Relaxed crystal structures

Hg5TeSe4 (P3m1), relaxed in r2SCAN+rVV10:
{"group": "P3m1", "cell": {"a": 4.396, "c": 36.018}, "sites": [["Hg", "1a", 0, 0, 0], ["Hg", "1a", 0, 0, 0.1952], ["Hg", "1a", 0, 0, 0.3903], ["Hg", "1a", 0, 0, 0.586], ["Hg", "1a", 0, 0, 0.7934], ["Hg", "1b", "1/3", "2/3", 0.0976], ["Hg", "1b", "1/3", "2/3", 0.2927], ["Hg", "1b", "1/3", "2/3", 0.4878], ["Hg", "1b", "1/3", "2/3", 0.6958], ["Hg", "1b", "1/3", "2/3", 0.903], ["Te", "1a", 0, 0, 0.6645], ["Te", "1a", 0, 0, 0.8717], ["Se", "1a", 0, 0, 0.0741], ["Se", "1a", 0, 0, 0.2693], ["Se", "1a", 0, 0, 0.4646], ["Se", "1b", "1/3", "2/3", 0.1717], ["Se", "1b", "1/3", "2/3", 0.367], ["Se", "1b", "1/3", "2/3", 0.5622], ["Se", "1b", "1/3", "2/3", 0.7693], ["Se", "1b", "1/3", "2/3", 0.9764]]}

Hg5TeSe4 (P3m1), relaxed in PBEsol:
{"group": "P3m1", "cell": {"a": 4.39, "c": 35.901}, "sites": [["Hg", "1a", 0, 0, 0], ["Hg", "1a", 0, 0, 0.1953], ["Hg", "1a", 0, 0, 0.3906], ["Hg", "1a", 0, 0, 0.5864], ["Hg", "1a", 0, 0, 0.7936], ["Hg", "1b", "1/3", "2/3", 0.0977], ["Hg", "1b", "1/3", "2/3", 0.2929], ["Hg", "1b", "1/3", "2/3", 0.4882], ["Hg", "1b", "1/3", "2/3", 0.6959], ["Hg", "1b", "1/3", "2/3", 0.9029], ["Te", "1a", 0, 0, 0.665], ["Te", "1a", 0, 0, 0.872], ["Se", "1a", 0, 0, 0.0743], ["Se", "1a", 0, 0, 0.2697], ["Se", "1a", 0, 0, 0.465], ["Se", "1b", "1/3", "2/3", 0.172], ["Se", "1b", "1/3", "2/3", 0.3673], ["Se", "1b", "1/3", "2/3", 0.5627], ["Se", "1b", "1/3", "2/3", 0.7696], ["Se", "1b", "1/3", "2/3", 0.9765]]}
